Relaxed surfaces of C2HN7O6 (P21/c)

Miller indices refer to the conventional cell with roughly a = 5.9 Å, b = 21.5 Å, c = 7.8 Å, beta = 129.8°. A slab's termination, or an adsorbate's site, needn't be the most stable one. Unless it was free, the lattice is the bulk crystal's, which may come from another functional.

A (110) slab (24 C, 12 H, 84 N and 72 O atoms), relaxed in r2SCAN+rVV10:
192
Lattice="7.6347 0 0 3.7473 21.8249 0 0 0 28.227" pbc="T T F"
O 4.18 4.376 6.374
O 5.528 1.733 6.598
N 3.819 3.581 7.199
O 2.773 2.981 7.278
O 8.032 8.776 7.293
N 5.919 2.306 7.587
O 6.785 12.606 7.941
O 6.988 2.214 8.139
N 6.348 5.237 8.12
C 4.898 3.246 8.293
O 8.075 14.321 8.286
N 7.653 9.136 8.376
H 8.699 16.346 8.401
N 2.519 7.22 8.536
N 7.174 13.553 8.569
O 6.597 9.632 8.688
O 9.315 11.102 8.664
H 4.871 17.819 8.699
N 5.802 15.975 8.786
C 5.561 4.43 8.859
N 2.93 6.042 8.917
N 6.762 6.162 8.942
N 8.902 16.91 9.221
N 5.079 16.979 9.23
N 9.631 18.004 9.214
N 4.197 2.398 9.348
N 2.107 10.136 9.259
O 4.486 1.225 9.411
O 4.273 19.713 9.426
C 1.747 7.672 9.544
C 8.722 8.985 9.516
O 3.208 9.961 9.715
O 4.312 12.942 9.691
C 5.793 15.172 9.843
O 10.64 21.44 9.795
C 6.46 13.859 9.892
O 3.371 2.989 10.012
N 11.01 20.313 9.987
N 5.475 4.805 10.13
N 2.408 5.837 10.115
N 6.228 5.878 10.118
N 5.414 12.705 10.12
N 8.445 16.558 10.408
N 4.636 16.836 10.464
C 9.612 18.326 10.502
N 1.667 6.821 10.562
H 2.593 5.007 10.69
O 5.835 11.722 10.666
O 8.128 3.494 10.763
N 8.029 9.311 10.834
O 8.527 13.185 10.808
N 5.077 15.679 10.868
H 6.411 6.406 10.979
O 1.717 0.668 11.096
N 7.484 13.733 11.054
C 10.278 19.511 11.071
O 7.168 8.524 11.168
N 8.883 17.461 11.238
O 8.127 20.432 11.247
O 8.37 10.317 11.411
O 6.685 2.059 11.531
N 7.728 2.665 11.543
O 4.341 7.744 11.658
N 9.23 20.485 11.728
N 2.135 1.326 12.017
O 7.088 14.17 12.111
N 3.655 19.168 12.2
O 4.693 19.776 12.206
O 3.101 11.633 12.391
O 3.223 1.315 12.532
N 2.509 4.351 12.542
O 9.653 21.184 12.611
C 1.106 2.307 12.674
N 3.931 8.174 12.711
O 4.362 13.36 12.775
H 5.027 15.5 12.791
N 6.333 6.215 12.942
O 2.886 8.731 12.94
N 3.458 12.588 13.031
O 3.257 18.344 12.993
H 8.839 16.848 13.078
O 5.559 10.176 13.169
N 9.749 15.025 13.241
C 1.765 3.486 13.258
N 6.748 5.045 13.348
N 2.922 5.254 13.39
N 0.369 1.492 13.74
N 5.97 9.185 13.718
N 5.204 16.01 13.667
N 9.019 16.028 13.67
N 5.928 17.104 13.683
O 0.735 0.358 13.923
C 5.582 6.709 13.946
C 4.927 8.026 13.897
O 8.167 18.832 13.925
O 8.211 11.951 14.044
O 7.058 8.961 14.183
O 7.103 2.081 14.302
C 2.707 12.886 14.33
C 9.687 14.204 14.281
O 6.899 20.555 14.304
N 1.707 3.808 14.544
N 9.299 11.728 14.508
N 7.265 19.421 14.487
N 2.431 4.903 14.56
N 6.25 4.885 14.557
N 4.713 15.659 14.837
N 8.522 15.867 14.879
N 5.521 5.887 14.986
C 5.87 17.427 14.969
H 6.43 4.065 15.149
O 2.076 10.736 15.058
O 4.378 2.568 15.234
N 4.176 8.325 15.196
O 4.748 12.181 15.287
N 8.936 14.698 15.285
H 2.607 5.413 15.436
O 3.273 7.553 15.452
N 3.704 12.739 15.516
C 6.529 18.606 15.553
O 9.364 21.554 15.616
N 5.126 16.561 15.685
O 4.412 19.598 15.695
O 4.534 9.28 15.836
O 2.941 1.136 16.021
N 3.98 1.745 16.027
O 8.181 6.743 16.116
N 5.5 19.586 16.21
N 6.039 0.428 16.499
O 3.294 13.169 16.569
N 7.542 18.247 16.684
O 8.584 18.853 16.696
O 6.9 10.596 16.816
O 7.143 0.481 16.98
N 6.386 3.452 16.989
O 8.101 12.388 17.059
O 5.917 20.245 17.131
C 4.992 1.402 17.156
N 7.786 7.18 17.173
H 8.859 14.506 17.248
N 2.558 5.233 17.359
O 6.743 7.727 17.419
N 7.241 11.601 17.393
H 5.041 15.906 17.537
O 7.141 17.418 17.464
O 1.799 9.191 17.561
C 5.658 2.586 17.725
N 5.967 14.091 17.665
N 2.999 4.076 17.763
N 6.824 4.354 17.819
N 2.22 8.208 18.107
N 9.042 15.035 18.109
N 5.226 15.076 18.112
N 9.794 16.108 18.097
N 4.259 0.599 18.24
O 4.263 17.924 18.215
C 8.809 7.054 18.335
C 1.842 5.741 18.384
O 8.377 21.298 18.431
O 3.322 7.97 18.536
O 4.427 10.951 18.512
C 6.547 11.928 18.711
C 5.888 13.241 18.683
O 3.362 1.199 18.801
O 10.783 19.687 18.816
N 3.437 18.515 18.879
N 5.638 2.909 19.013
N 2.556 3.934 18.997
N 6.368 4.003 19.006
N 5.528 10.776 18.968
N 8.507 14.751 19.285
N 4.705 14.871 19.31
N 1.833 4.938 19.441
C 9.709 16.483 19.368
H 2.764 3.093 19.528
O 8.672 11.281 19.539
O 5.954 9.811 19.563
N 8.096 7.359 19.658
N 5.115 13.692 19.691
H 6.57 4.567 19.826
O 7.195 6.592 19.941
N 7.616 11.777 19.851
C 10.372 17.667 19.934
N 8.921 15.676 20.107
O 8.282 18.699 20.088
O 8.484 8.307 20.286
N 9.351 18.607 20.64
O 7.238 12.137 20.934
O 4.861 17.931 20.949
N 3.816 17.332 21.028
O 9.741 19.18 21.629
O 3.454 16.537 21.853

A (021) slab (24 C, 12 H, 84 N and 72 O atoms), relaxed in r2SCAN+rVV10:
192
Lattice="5.8269 0 0 1.834 24.3546 0 0 0 30.2722" pbc="T T F"
H 5.553 3.075 6.382
N 6.01 2.904 7.268
O 6.872 19.37 7.403
N 1.402 3.338 7.527
O 1.76 13.354 7.59
O 3.059 11.69 8.116
N 5.432 2.242 8.246
O 5.1 8.215 8.266
N 2.512 12.752 8.318
O 5.115 18.458 8.303
N 6.091 19.165 8.298
O 5.002 21.532 8.439
N 1.656 2.944 8.743
O 2.263 9.061 8.683
C 0.554 2.288 9.171
N 4.777 8.88 9.223
O 5.061 13.253 9.299
O 1.948 21.796 9.424
O 5.07 10.01 9.502
N 1.501 15.526 9.476
N 1.882 20.594 9.53
N 5.307 21.16 9.546
O 3.649 24.328 9.523
H 3.083 3.845 9.563
N 1.792 16.785 9.65
O 2.795 19.799 9.553
C 6.316 19.969 9.615
N 2.998 5.884 9.707
C 2.783 13.394 9.7
C 2.647 14.858 9.73
N 3.588 4.715 9.804
N 2.375 8.542 9.762
N 3.07 16.829 10
C 3.953 6.694 10.145
N 4.206 12.976 10.108
N 3.65 15.66 10.072
C 3.796 8.158 10.21
H 3.583 17.69 10.245
N 4.822 4.762 10.26
C 0.427 1.614 10.475
N 5.076 6.027 10.474
O 1.501 8.24 10.547
O 1.538 11.543 10.492
N 1.444 0.409 10.583
N 4.847 1.02 10.625
O 4.971 21.606 10.615
O 6.59 24.175 10.646
O 3.959 1.846 10.69
N 1.81 12.698 10.717
C 6.148 19.171 10.838
O 4.334 12.431 11.179
N 5.014 18.519 11.156
O 1.635 3.288 11.543
H 0.64 6.334 11.649
N 4.075 8.76 11.607
O 1.468 13.388 11.643
O 1.713 0.056 11.7
N 0.715 2.511 11.692
N 7.086 19.039 11.766
O 3.396 9.692 11.948
O 5.004 8.247 12.196
N 5.245 17.945 12.308
N 1.139 6.055 12.514
O 1.818 22.112 12.481
N 6.475 18.273 12.636
O 5.88 2.316 12.678
N 2.396 6.336 12.78
O 2.633 16.069 12.943
O 4.303 14.697 13.184
N 0.538 5.328 13.424
O 6.091 11.003 13.424
N 6.938 21.909 13.435
N 3.582 15.595 13.529
H 6.951 17.992 13.514
O 5.993 21.16 13.526
O 5.933 24.339 13.53
N 2.654 5.77 13.931
O 3.258 12.046 13.885
C 1.51 5.17 14.312
N 5.747 11.664 14.371
O 3.685 22.546 14.519
O 1.037 0.207 14.574
O 2.728 2.776 14.566
N 2.788 23.359 14.59
N 6.21 23.956 14.64
O 6.041 12.795 14.664
O 6.141 16.183 14.68
N 2.541 18.309 14.661
C 7.214 22.754 14.711
H 4.063 6.614 14.803
N 2.783 19.584 14.822
N 3.932 8.65 14.936
N 3.337 11.375 14.882
C 3.84 16.208 14.935
C 3.686 17.671 14.97
N 4.544 7.496 15.053
N 4.034 19.666 15.22
C 4.891 9.49 15.302
C 4.738 10.954 15.337
N 4.646 18.511 15.336
N 5.241 15.787 15.391
N 5.795 7.577 15.451
H 4.515 20.547 15.469
N 2.368 3.206 15.633
C 1.364 4.408 15.561
N 6.037 8.852 15.611
O 2.437 10.978 15.592
O 2.537 14.367 15.608
O 4.016 0.031 15.706
O 5.707 2.6 15.699
N 5.79 3.803 15.683
O 4.893 4.615 15.754
N 2.831 15.497 15.901
C 7.068 21.992 15.96
N 5.924 21.391 16.341
O 5.32 15.116 16.387
O 2.644 2.823 16.743
O 2.585 6.002 16.746
N 4.996 11.567 16.743
N 1.64 5.253 16.837
H 1.626 9.17 16.758
O 2.487 16.158 16.849
N 2.213 21.834 16.848
O 4.275 12.465 17.088
O 5.945 11.093 17.329
N 6.182 20.826 17.492
O 0.863 0.491 17.594
N 2.103 8.889 17.636
O 0.933 5.05 17.791
N 1.612 21.106 17.758
N 3.333 9.217 17.964
O 3.574 18.915 18.076
O 5.182 17.47 18.325
N 1.491 8.123 18.506
N 0.202 0.296 18.58
O 5.031 2.751 18.573
O 1.283 13.774 18.629
H 2.111 20.828 18.623
N 4.503 18.401 18.665
O 6.943 23.873 18.729
N 3.564 8.642 19.116
O 4.244 14.731 19.093
C 2.43 7.99 19.434
O 2.785 0.961 19.583
N 1.897 1.787 19.647
O 1.988 2.986 19.626
N 6.768 14.463 19.555
N 5.3 2.398 19.689
O 3.607 5.555 19.657
O 7.077 18.921 19.725
C 0.49 1.193 19.797
O 1.213 15.619 19.78
N 3.502 21.135 19.798
H 4.995 9.471 20.027
N 3.756 22.4 20.013
C 4.782 19.004 20.062
C 4.625 20.467 20.127
N 4.928 11.502 20.2
N 4.371 14.186 20.164
N 5.508 10.332 20.273
C 5.93 12.303 20.542
N 6.203 18.62 20.51
N 4.99 22.447 20.468
N 0.959 10.376 20.622
C 5.795 13.767 20.572
N 5.579 21.277 20.565
O 4.929 2.834 20.749
N 3.271 6.002 20.726
N 0.869 6.568 20.742
C 2.262 7.192 20.657
O 5.783 7.362 20.719
H 5.495 23.317 20.71
O 0.803 5.365 20.849
N 1.25 11.636 20.796
O 3.508 17.152 20.77
O 3.517 13.908 20.973
N 3.801 18.282 21.049
C 0.363 0.519 21.102
N 6.922 24.218 21.53
O 6.315 18.1 21.589
O 3.576 5.629 21.833
N 1.311 0.565 22.026
N 2.486 7.996 21.974
O 3.463 8.704 21.969
N 6.066 14.41 21.954
O 3.478 18.947 22.006
O 5.519 15.471 22.156
O 6.817 13.808 22.682
N 7.176 23.824 22.745
O 1.706 7.792 22.87
N 2.568 24.257 23.005
H 3.025 24.086 23.891

A (120) slab (24 C, 12 H, 84 N and 72 O atoms), relaxed in r2SCAN+rVV10:
192
Lattice="7.6347 0 0 -0.1402 23.153 0 0 0 28.3993" pbc="T T F"
O 2.961 14.867 6.466
O 4.127 16.571 7.138
O 5.544 2.673 7.255
N 3.27 15.715 7.26
O 4.186 5.309 7.514
H 4.663 18.574 7.633
N 1.818 18.012 7.924
O 2.788 3.764 8.146
O 0.413 14.838 8.137
N 3.829 4.375 8.181
H 0.859 19.823 8.202
N 5.934 3.06 8.332
N 1.505 14.539 8.557
C 2.525 15.737 8.599
N 1.079 18.897 8.556
N 4.893 18.94 8.551
C 1.834 17.021 8.808
N 5.646 19.997 8.761
O 7.004 2.874 8.856
O 1.933 13.474 8.905
C 4.91 3.852 9.197
O 0.438 9.533 9.241
O 0.341 21.549 9.279
N 6.357 5.843 9.389
O 4.579 14.88 9.368
N 4.461 18.342 9.644
N 3.544 15.385 9.719
N 0.65 18.511 9.742
O 4.506 1.66 9.926
N 1.116 17.308 9.914
O 6.918 0.048 10.026
C 5.569 4.915 9.969
N 7.107 22.048 9.971
N 4.213 2.824 10.079
C 5.667 20.029 10.088
N 2.498 7.702 10.153
N 2.918 6.478 10.312
N 6.766 6.606 10.366
N 0.03 9.637 10.368
O 6.776 13.06 10.637
N 4.94 19.034 10.638
O 3.386 3.28 10.84
O 6.591 10.027 10.757
O 3.157 15.62 10.84
C 6.361 21.061 10.878
O 1.686 11.505 11.084
C 1.741 7.963 11.239
O 4.229 21.97 11.237
N 5.479 5.055 11.286
O 0.424 14.68 11.306
N 7.155 13.875 11.437
O 1.741 0.815 11.482
N 2.418 6.06 11.462
N 6.229 6.114 11.47
C 1.084 9.259 11.465
N 2.112 10.433 11.452
O 0.514 3.644 11.676
N 5.331 21.906 11.718
O 3.216 10.155 11.844
H 1.101 16.761 11.779
H 2.613 5.141 11.876
N 7.37 20.487 11.907
O 0.781 21.074 12.028
N 1.681 6.944 12.089
N 5.824 16.233 12.119
O 6.699 2.102 12.18
N 0.111 2.69 12.295
H 4.915 18.054 12.315
H 6.408 6.483 12.411
O 4.303 13.066 12.353
N 2.158 1.291 12.509
O 6.969 19.525 12.52
N 1.285 17.105 12.73
N 5.103 17.138 12.739
O 5.764 22.406 12.723
N 0.381 9.317 12.818
N 5.392 12.759 12.77
C 6.436 13.931 12.786
N 2.016 18.174 12.944
O 3.247 1.187 13.011
O 7.152 8.48 12.983
C 5.782 15.234 12.992
O 5.801 11.691 13.139
C 1.127 2.128 13.339
O 4.334 7.65 13.372
O 4.248 19.839 13.498
N 2.534 4.155 13.584
O 0.72 10.184 13.586
O 0.87 13.097 13.565
N 0.794 16.548 13.817
N 7.454 13.574 13.908
N 4.628 16.756 13.906
C 1.786 3.177 14.132
N 5.05 15.533 14.083
N 0.393 1.123 14.228
N 3.354 20.31 14.171
O 2.998 21.461 14.22
O 0.609 23.125 14.179
N 6.332 5.9 14.316
C 1.961 18.256 14.267
N 6.754 4.677 14.493
N 3.928 7.859 14.491
N 2.953 4.885 14.582
O 2.877 8.336 14.834
O 3.027 11.25 14.813
N 1.213 17.278 14.815
O 7.134 1.594 14.902
O 7.048 13.784 15.028
C 2.62 19.306 15.06
O 5.581 9.743 15.26
C 5.6 6.199 15.407
O 4.23 12.953 15.416
O 0.5 20.246 15.388
N 1.732 3.259 15.456
C 4.946 7.502 15.613
N 5.99 8.674 15.629
N 3.366 12.116 15.581
N 2.462 4.329 15.669
N 6.279 4.295 15.66
O 5.477 22.18 15.677
O 4.413 1.908 15.879
N 1.589 20.142 15.891
O 7.079 8.367 16.046
H 4.974 14.95 15.989
H 6.467 3.379 16.084
N 3.636 18.743 16.104
O 4.683 19.331 16.219
N 5.558 5.2 16.28
N 2.066 14.489 16.31
O 2.967 0.359 16.372
N 4.012 0.946 16.492
H 1.134 16.292 16.524
H 2.646 4.672 16.621
O 0.531 11.278 16.555
O 3.233 17.789 16.723
N 5.911 22.68 16.681
N 1.635 11 16.947
C 2.664 12.174 16.934
N 5.153 15.319 16.93
N 1.33 15.373 16.937
O 2.007 20.619 16.917
N 4.227 7.558 16.963
O 3.323 6.753 17.093
N 5.903 16.378 17.113
C 2.006 13.47 17.161
O 7.013 22.616 17.162
O 2.061 9.928 17.315
C 5.021 0.372 17.521
O 0.59 5.814 17.559
O 4.791 11.406 17.643
O 0.361 18.153 17.56
N 6.442 2.399 17.761
O 4.606 8.373 17.763
N 3.717 11.796 18.031
N 4.616 14.827 18.034
N 0.829 14.956 18.088
N 1.25 13.731 18.246
C 5.715 1.404 18.311
N 7.169 18.609 18.32
C 5.813 16.518 18.431
O 4.464 21.385 18.373
N 4.135 22.538 18.429
N 2.631 4.125 18.485
O 6.876 19.773 18.473
N 3.097 2.922 18.658
N 0.203 6.048 18.68
N 6.921 3.091 18.755
O 6.803 6.553 19.032
N 5.025 15.59 19.01
O 3.266 23.037 19.12
O 3.31 11.9 19.159
C 6.472 17.581 19.203
O 1.815 7.959 19.495
O 4.378 18.559 19.543
N 5.736 1.436 19.638
C 1.914 4.412 19.592
N 2.668 2.536 19.843
N 6.489 2.493 19.849
C 1.223 5.696 19.8
N 2.242 6.894 19.842
N 5.448 18.373 20.067
H 2.888 1.61 20.197
N -0.082 17.058 20.219
O 3.334 6.595 20.263
O 0.959 17.669 20.253
N 1.929 3.421 20.476
H 6.719 2.859 20.767
O 7.196 16.124 20.885
N 0.477 5.718 21.14
O 5.838 18.76 21.144
O 7.255 4.862 21.261
O 0.786 6.566 21.933

A (031) slab (24 C, 12 H, 84 N and 72 O atoms), relaxed in r2SCAN+rVV10:
192
Lattice="5.8269 0 0 2.751 27.6415 0 0 0 30.7398" pbc="T T F"
H 5.583 1.666 6.446
O 5.094 7.31 7.34
N 0.204 1.72 7.351
N 1.413 2.222 7.511
O 2.299 8.39 7.646
N 4.782 8.103 8.199
O 5.101 9.254 8.325
N 5.454 1.29 8.451
N 2.378 7.879 8.734
N 1.662 2.12 8.786
O 7.793 21.816 8.947
N 2.99 5.209 9.151
C 0.566 1.56 9.346
C 3.78 7.545 9.259
H 3.081 3.179 9.392
C 3.935 6.092 9.447
N 3.585 4.081 9.466
O 1.478 7.586 9.491
O 5.933 24.134 9.583
N 4.812 4.219 9.921
N 5.057 5.503 9.905
N 7.015 21.775 9.867
O 6.038 21.081 10.002
O 4.59 27.027 10.163
O 2.687 15.928 10.263
N 4.025 8.379 10.547
O 2.876 24.567 10.501
O 3.291 9.31 10.74
N 6.236 23.962 10.739
C 0.439 1.177 10.763
N 2.81 23.401 10.818
O 3.972 1.452 10.923
N 4.858 0.628 11.033
H 0.631 6.032 11.006
O 3.722 22.624 10.977
C 7.244 22.804 11.018
N 1.46 0.018 11.114
O 4.001 14.394 11.07
N 3.444 15.468 11.084
O 4.982 8.017 11.195
O 7.515 27.102 11.301
O 1.64 3.042 11.458
N 2.421 18.4 11.727
N 2.708 19.67 11.658
O 5.896 24.59 11.711
N 0.728 2.303 11.768
N 1.126 5.926 11.908
O 5.987 10.971 11.87
O 5.988 16.148 11.97
N 3.99 19.78 11.982
N 2.383 6.251 12.116
O 3.182 11.959 12.146
C 3.57 17.792 12.093
H 4.5 20.671 12.057
C 3.708 16.347 12.331
N 4.574 18.645 12.268
O 4.473 27.536 12.28
C 7.08 22.24 12.365
N 5.681 11.798 12.698
O 5.902 2.305 12.78
O 5.989 12.957 12.766
N 5.131 16.011 12.814
N 5.944 21.662 12.799
N 6.35 5.387 12.939
N 3.286 11.578 13.283
N 8.023 22.267 13.297
N 2.64 5.916 13.354
O 2.442 14.676 13.425
N 2.731 15.847 13.452
O 2.756 25.42 13.459
C 1.495 5.4 13.841
N 3.912 8.941 13.839
C 4.701 11.282 13.8
C 4.869 9.838 14.04
O 5.255 15.663 13.963
N 6.179 21.297 14.032
O 4.117 0.167 14.075
H 4.054 6.917 14.083
O 2.403 11.378 14.09
N 4.53 7.83 14.162
O 2.404 16.69 14.248
N 7.413 21.669 14.291
N 7.871 25.399 14.431
O 2.715 3.098 14.535
N 5.783 7.988 14.531
N 6.019 9.271 14.453
O 6.924 24.683 14.657
O 3.586 19.566 15.009
O 1.051 0.578 15.058
N 4.97 12.156 15.06
C 1.349 4.884 15.211
O 4.265 13.115 15.216
H 7.89 21.541 15.201
N 7.143 27.635 15.237
N 3.72 27.041 15.298
N 5.775 4.31 15.441
O 4.878 5.121 15.358
O 4.617 26.231 15.381
N 2.352 3.716 15.503
H 1.605 9.811 15.539
O 5.23 18.236 15.523
C 8.146 26.468 15.529
O 5.693 3.131 15.682
O 5.909 11.786 15.73
N 4.525 19.196 15.68
O 2.571 6.668 16.083
O 4.029 0.612 16.205
N 3.712 23.364 16.209
N 1.624 5.952 16.309
N 3.476 22.08 16.286
N 2.081 9.683 16.449
O 7.091 14.661 16.492
O 7.092 19.973 16.649
N 4.965 23.521 16.578
O 2.626 3.543 16.665
N 3.316 10.055 16.708
C 4.626 21.513 16.7
H 5.44 24.435 16.656
O 4.24 15.689 16.777
C 4.794 20.07 16.94
N 5.583 22.41 16.901
C 7.999 25.951 16.899
O 0.912 5.931 17.28
N 6.764 15.505 17.288
O 7.053 16.676 17.315
N 1.472 9.084 17.443
N 6.855 25.435 17.386
N 6.209 19.773 17.457
N 3.145 25.964 17.8
N 3.551 9.689 17.941
N 4.364 15.34 17.926
O 0.842 1.405 17.96
O 3.506 18.394 17.974
N 3.814 19.554 18.042
C 2.415 9.111 18.374
C 5.787 15.005 18.409
O 5.021 3.815 18.46
N 4.921 12.707 18.471
C 5.925 13.559 18.647
O 6.313 19.393 18.594
N 7.112 25.1 18.624
H 4.995 10.68 18.683
N 5.505 11.572 18.758
O 3.507 15.204 18.77
N 2.542 25.425 18.832
O 3.508 20.381 18.87
N 0.189 1.407 18.971
O 3.599 6.761 19.029
N 7.074 12.952 19.013
N 6.787 11.682 19.082
O 5.104 0.668 19.282
O 1.979 4.25 19.439
O 4.512 23.334 19.545
N 5.284 3.691 19.626
N 1.886 3.082 19.707
C 2.251 8.548 19.722
N 6.051 15.883 19.656
O 5.494 16.957 19.67
H 3.037 25.319 19.734
O 2.772 2.258 19.816
O 5.773 8.728 19.763
N 0.858 7.95 19.921
C 0.478 2.533 19.977
N 3.258 7.389 20.001
O 6.204 22.041 20
O 0.793 6.784 20.239
N 5.47 22.972 20.193
O 6.808 15.424 20.477
O 4.905 4.324 20.577
O 3.456 10.27 20.738
N 4.438 25.848 20.835
N 4.682 27.133 20.819
N 2.48 9.577 20.873
O 3.562 7.217 21.157
O 8.017 23.766 21.249
H 3.663 0.531 21.348
C 5.56 25.26 21.293
N 5.91 27.271 21.274
C 0.351 2.15 21.394
C 5.715 23.806 21.481
N 6.505 26.143 21.589
O 1.702 9.536 21.793
N 5.082 1.59 21.954
N 7.117 23.473 22.005
N 1.29 2.42 22.289
O 4.394 22.097 22.415
N 4.713 23.249 22.541
O 7.196 22.962 23.094
N 5.33 1.488 23.229
N 0.713 1.99 23.389
O 4.401 24.041 23.4
H 1.161 2.044 24.294

A (011) slab (16 C, 8 H, 56 N and 48 O atoms), relaxed in r2SCAN+rVV10:
128
Lattice="5.8269 0 0 0.917 22.1495 0 0 0 28.846" pbc="T T F"
H 5.529 4.603 6.422
N 5.993 4.172 7.21
N 1.402 4.48 7.555
N 5.405 3.281 7.978
O 1.725 0.651 8.633
N 1.657 3.757 8.608
C 0.537 3.041 8.86
O 5.107 8.952 9.37
O 4.735 0.279 9.64
H 3.105 4.403 9.656
N 1.405 0.872 9.777
O 1.772 14.086 9.836
N 4.822 1.444 9.932
C 0.401 2.061 9.952
O 2.277 9.691 9.956
O 3.098 12.368 9.979
N 3.601 5.198 10.087
O 3.93 2.222 10.199
N 3.004 6.354 10.26
N 2.535 13.348 10.412
N 4.841 5.152 10.53
N 4.783 9.383 10.453
O 1.719 0.296 10.783
C 3.959 7.052 10.86
N 2.384 8.939 10.89
N 5.09 6.337 11.021
O 5.079 10.421 10.978
O 0.99 20.029 10.973
C 3.8 8.464 11.249
N 0.678 2.641 11.362
O 1.619 3.404 11.408
O 5.079 13.641 11.495
O 1.504 8.47 11.58
O 5.085 18.918 11.674
N 6.056 19.619 11.814
C 2.799 13.671 11.903
N 1.5 15.788 12.145
N 4.223 13.179 12.215
O 5.814 2.242 12.26
H 0.694 6.418 12.252
O 1.542 11.698 12.253
C 2.653 15.093 12.251
O 5.015 21.92 12.512
N 1.776 16.983 12.588
N 1.826 12.766 12.738
N 4.074 8.739 12.753
N 3.647 15.812 12.76
N 3.054 16.964 12.941
N 1.176 5.936 13.027
O 4.35 12.405 13.133
O 2.781 19.949 13.105
O 5.009 8.117 13.208
O 3.381 9.559 13.291
C 6.304 20.103 13.274
N 1.876 20.721 13.334
N 2.421 6.161 13.389
H 3.554 17.757 13.366
N 5.301 21.282 13.496
O 1.949 21.899 13.586
N 0.566 5.001 13.712
O 1.496 13.226 13.801
O 2.712 2.245 14.21
C 6.141 19.048 14.284
N 2.662 5.334 14.373
N 4.999 18.359 14.473
C 1.52 4.645 14.562
O 4.949 21.447 14.636
O 6.164 10.466 15.045
N 1.268 18.692 15.134
O 5.711 1.794 15.26
N 2.359 2.411 15.35
N 5.785 2.972 15.512
H 4.107 5.936 15.48
N 5.24 17.532 15.457
C 1.357 3.59 15.572
O 4.28 14.134 15.555
O 2.652 15.576 15.638
O 4.88 3.744 15.741
O 3.311 11.288 15.713
N 6.485 17.756 15.819
N 4.607 6.729 15.905
N 4.014 7.881 16.086
N 5.835 10.927 16.108
N 3.587 14.954 16.093
O 2.646 1.773 16.334
N 5.885 6.71 16.258
C 5.008 8.6 16.595
N 3.438 10.514 16.631
O 6.119 11.995 16.593
H 1.14 17.275 16.594
O 1.847 21.451 16.586
N 0.334 7.905 16.701
C 4.862 10.022 16.943
N 1.604 4.074 17.032
O 2.576 4.775 17.172
O 6.157 15.222 17.266
O 2.582 10.052 17.351
O 6.042 20.289 17.438
N 1.156 21.051 17.484
C 3.861 15.229 17.597
N 2.571 17.355 17.825
O 0.844 3.664 17.873
O 2.582 13.271 17.868
N 5.277 14.754 17.956
C 3.702 16.641 17.986
O 5.025 1.247 18.063
N 2.82 18.541 18.316
N 5.126 10.344 18.434
N 2.878 14.31 18.393
N 4.657 17.339 18.586
O 3.73 21.47 18.647
N 4.06 18.495 18.759
N 1.922 0.1 18.914
O 4.563 11.325 18.867
O 5.383 14.002 18.89
C 1.433 21.632 18.894
O 5.889 9.607 19.01
N 5.339 0.671 19.069
O 2.009 1.264 19.206
H 4.556 19.29 19.19
O 2.554 14.741 19.476
C 1.297 20.651 19.986
O 5.019 0.892 20.213
N 6.004 19.936 20.238
N 2.256 20.412 20.868
N 6.259 19.213 21.291
N 1.668 19.521 21.636
H 2.132 19.089 22.424
